Relaxed structures: BaPbTi2O6

In BaPbTi2O6, one Pb atom in 4 was replaced by In or Sn. All runs used one cell of 40 atoms, in which the atoms and the lattice relaxed.

BaPbTi2O6 (Amm2), relaxed in HSE06:
{"group": "Amm2", "cell": {"a": 3.87, "b": 7.758, "c": 8.928}, "sites": [["Ba", "2a", 0, 0, 0.9974], ["O", "2b", 0.5, 0, 0.2126], ["O", "2b", 0.5, 0, 0.7189], ["O", "4d", 0, 0.2431, 0.7172], ["O", "4e", 0.5, 0.2493, 0.4539], ["Pb", "2a", 0, 0, 0.5465], ["Ti", "4e", 0.5, 0.2407, 0.2595]]}

BaPbTi2O6 (Amm2), relaxed in r2SCAN:
{"group": "Amm2", "cell": {"a": 3.916, "b": 7.858, "c": 8.475}, "sites": [["Ba", "2a", 0, 0, 0.9901], ["O", "2b", 0.5, 0, 0.2167], ["O", "2b", 0.5, 0, 0.7213], ["O", "4d", 0, 0.2424, 0.7195], ["O", "4e", 0.5, 0.2483, 0.4635], ["Pb", "2a", 0, 0, 0.5336], ["Ti", "4e", 0.5, 0.2417, 0.2543]]}

In substituting for Pb in BaPbTi2O6 (Amm2), 1 in 4, spin-polarized, relaxed in HSE06:
{"group": "Imm2", "cell": {"a": 7.723, "b": 15.425, "c": 9.109}, "sites": [["Ba", "2a", 0, 0, 0.9968], ["Ba", "2b", 0, 0.5, 0.0013], ["Ba", "4d", 0, 0.2496, 0.0002], ["In", "2a", 0, 0, 0.4237], ["O", "4c", 0.2409, 0, 0.2877], ["O", "4c", 0.2434, 0.5, 0.2832], ["O", "4d", 0, 0.1235, 0.2868], ["O", "4d", 0, 0.1261, 0.7888], ["O", "4d", 0, 0.3753, 0.2817], ["O", "4d", 0, 0.3755, 0.789], ["O", "8e", 0.2423, 0.2497, 0.2836], ["O", "8e", 0.2493, 0.1246, 0.0513], ["O", "8e", 0.2495, 0.3739, 0.048], ["Pb", "2b", 0, 0.5, 0.4492], ["Pb", "4d", 0, 0.2495, 0.4516], ["Ti", "8e", 0.2401, 0.3743, 0.7412], ["Ti", "8e", 0.2402, 0.1246, 0.7374]]}

In substituting for Pb in BaPbTi2O6 (Amm2), 1 in 4, spin-polarized, relaxed in PBEsol (doubtful: it relaxed to a cell whose proportions differ from the given one's by over 8%):
{"group": "Imm2", "cell": {"a": 7.828, "b": 15.615, "c": 8.301}, "sites": [["Ba", "2a", 0, 0, 0.0085], ["Ba", "2b", 0, 0.5, 0.0119], ["Ba", "4d", 0, 0.2499, 0.0119], ["In", "2a", 0, 0, 0.4427], ["O", "4c", 0.2394, 0, 0.2835], ["O", "4c", 0.2423, 0.5, 0.2808], ["O", "4d", 0, 0.1235, 0.2809], ["O", "4d", 0, 0.1262, 0.7843], ["O", "4d", 0, 0.375, 0.2776], ["O", "4d", 0, 0.3757, 0.7833], ["O", "8e", 0.2424, 0.2497, 0.2797], ["O", "8e", 0.2485, 0.1255, 0.5323], ["O", "8e", 0.2486, 0.3752, 0.5339], ["Pb", "2b", 0, 0.5, 0.4726], ["Pb", "4d", 0, 0.2498, 0.4735], ["Ti", "8e", 0.2417, 0.1242, 0.7468], ["Ti", "8e", 0.242, 0.3741, 0.7492]]}

In substituting for Pb in BaPbTi2O6 (Amm2), 1 in 4, spin-polarized, relaxed in r2SCAN:
{"group": "Imm2", "cell": {"a": 7.831, "b": 15.609, "c": 8.597}, "sites": [["Ba", "2a", 0, 0, 0.0062], ["Ba", "2b", 0, 0.5, 0.0097], ["Ba", "4d", 0, 0.2497, 0.0097], ["In", "2a", 0, 0, 0.4334], ["O", "4c", 0.2391, 0, 0.2853], ["O", "4c", 0.2423, 0.5, 0.2818], ["O", "4d", 0, 0.1232, 0.2827], ["O", "4d", 0, 0.1262, 0.7863], ["O", "4d", 0, 0.3753, 0.2784], ["O", "4d", 0, 0.3756, 0.7859], ["O", "8e", 0.2414, 0.2497, 0.2811], ["O", "8e", 0.2481, 0.1257, 0.5377], ["O", "8e", 0.2481, 0.3753, 0.5408], ["Pb", "2b", 0, 0.5, 0.4631], ["Pb", "4d", 0, 0.2501, 0.4644], ["Ti", "8e", 0.2403, 0.1243, 0.7424], ["Ti", "8e", 0.2406, 0.3742, 0.7462]]}

Sn substituting for Pb in BaPbTi2O6 (Amm2), 1 in 4, relaxed in HSE06:
{"group": "Imm2", "cell": {"a": 7.69, "b": 15.409, "c": 9.302}, "sites": [["Ba", "2a", 0, 0, 0.9906], ["Ba", "2b", 0, 0.5, 0.9974], ["Ba", "4d", 0, 0.2493, 0.9945], ["O", "4c", 0.2385, 0, 0.2883], ["O", "4c", 0.242, 0.5, 0.2821], ["O", "4d", 0, 0.1224, 0.29], ["O", "4d", 0, 0.1262, 0.7865], ["O", "4d", 0, 0.3746, 0.2874], ["O", "4d", 0, 0.3763, 0.7869], ["O", "8e", 0.2418, 0.249, 0.2845], ["O", "8e", 0.2422, 0.3722, 0.0519], ["O", "8e", 0.2462, 0.1244, 0.0536], ["Pb", "2b", 0, 0.5, 0.4462], ["Pb", "4d", 0, 0.2494, 0.4492], ["Sn", "2a", 0, 0, 0.4278], ["Ti", "8e", 0.2409, 0.3745, 0.7391], ["Ti", "8e", 0.242, 0.1251, 0.7364]]}

Sn substituting for Pb in BaPbTi2O6 (Amm2), 1 in 4, relaxed in PBEsol (doubtful: it relaxed to a cell whose proportions differ from the given one's by over 8%):
{"group": "Imm2", "cell": {"a": 7.837, "b": 15.625, "c": 8.299}, "sites": [["Ba", "2a", 0, 0, 0.0074], ["Ba", "2b", 0, 0.5, 0.0116], ["Ba", "4d", 0, 0.2498, 0.0113], ["O", "4c", 0.2384, 0, 0.2839], ["O", "4c", 0.2421, 0.5, 0.2799], ["O", "4d", 0, 0.1225, 0.2822], ["O", "4d", 0, 0.1265, 0.7825], ["O", "4d", 0, 0.3749, 0.2793], ["O", "4d", 0, 0.376, 0.7813], ["O", "8e", 0.2415, 0.2494, 0.2796], ["O", "8e", 0.2482, 0.3736, 0.0323], ["O", "8e", 0.2498, 0.3753, 0.5338], ["Pb", "2b", 0, 0.5, 0.4723], ["Pb", "4d", 0, 0.2503, 0.4736], ["Sn", "2a", 0, 0, 0.4502], ["Ti", "8e", 0.2421, 0.3742, 0.749], ["Ti", "8e", 0.2422, 0.1244, 0.7465]]}

Sn substituting for Pb in BaPbTi2O6 (Amm2), 1 in 4, relaxed in r2SCAN (doubtful: it relaxed to a cell whose proportions differ from the given one's by over 8%):
{"group": "Imm2", "cell": {"a": 7.834, "b": 15.62, "c": 8.622}, "sites": [["Ba", "2a", 0, 0, 0.9958], ["Ba", "2b", 0, 0.5, 0.9905], ["Ba", "4d", 0, 0.2493, 0.9913], ["O", "4c", 0.2375, 0, 0.714], ["O", "4c", 0.2416, 0.5, 0.7196], ["O", "4d", 0, 0.122, 0.7158], ["O", "4d", 0, 0.1266, 0.2154], ["O", "4d", 0, 0.3749, 0.7191], ["O", "4d", 0, 0.376, 0.2155], ["O", "8e", 0.2406, 0.2493, 0.7188], ["O", "8e", 0.2474, 0.3728, 0.9616], ["O", "8e", 0.2491, 0.3754, 0.4589], ["Pb", "2b", 0, 0.5, 0.5379], ["Pb", "4d", 0, 0.2505, 0.536], ["Sn", "2a", 0, 0, 0.5608], ["Ti", "8e", 0.2406, 0.3742, 0.2543], ["Ti", "8e", 0.241, 0.1246, 0.2582]]}
